Orthorhombic Zr6Se3S from first principles

Zr6Se3S was built from Zr3Se2 (I4/mmm; itself a constructed crystal) by replacing 25% of the Se by S in an ordered pattern.

We optimised the atoms and lattice with plane-wave r2SCAN+D3(BJ), keeping the symmetry. For comparison we relaxed it with the hybrid HSE06+D3(BJ) and rVV10.

Computing times, on virtual CPUs of a shared Intel Xeon server
Method | k-points | One run
r2SCAN+D3(BJ) | 7×7×7 | 3.8 min on 2 CPUs
rVV10 | 7×7×7 | 3.6 min on 2 CPUs
r2SCAN+rVV10 | 7×7×7 | 3.2 min on 2 CPUs
HSE06+D3(BJ) | 7×7×7 | 5.4 min on 12 CPUs
One run is the wall time to compute the 10-atom cell from scratch, at fixed geometry with those k-points, plus any analysis of its bands, orbitals and charges, which differs between methods.

The formation energy's elemental references include the S8 molecule. HSE06+D3(BJ): In tests on layered crystals, this functional made a layer's own lattice about 1% too small, and put the layers about 3% too close.

Property | r2SCAN+D3(BJ) | HSE06+D3(BJ) | rVV10
Formation energy (eV/atom) | −1.302 | −1.357 | −1.078
Volume per atom (Å³) | 20.87 | 19.59 | 21.93
Bulk modulus (GPa) | n/a | n/a | 66
Shear modulus (GPa) | n/a | n/a | 46
Debye temperature from elasticity (K) | n/a | n/a | 320

It has no band gap in r2SCAN+D3(BJ). It has none in HSE06+D3(BJ) either.

At 0 K, r2SCAN+D3(BJ) finds no imaginary vibration at the zone centre. Its r2SCAN+D3(BJ) energy of mixing from Zr3Se2 and Zr3S2 in the I4/mmm structure is +9 meV/atom.

data_Zr6Se3S
_symmetry_space_group_name_H-M 'Amm2'
_symmetry_Int_Tables_number 38
_cell_length_a 5.09
_cell_length_b 5.09
_cell_length_c 16.111
_cell_angle_alpha 90
_cell_angle_beta 90
_cell_angle_gamma 90
loop_
_atom_site_label
_atom_site_fract_x
_atom_site_fract_y
_atom_site_fract_z
S1 0 0 0.835
Se1 0.5 0 0.3233
Se2 0.5 0 0.6755
Se3 0 0 0.1759
Zr1 0 0 0.9997
Zr2 0.5 0 0.499
Zr3 0 0 0.615
Zr4 0.5 0 0.1148
Zr5 0.5 0 0.8809
Zr6 0 0 0.3808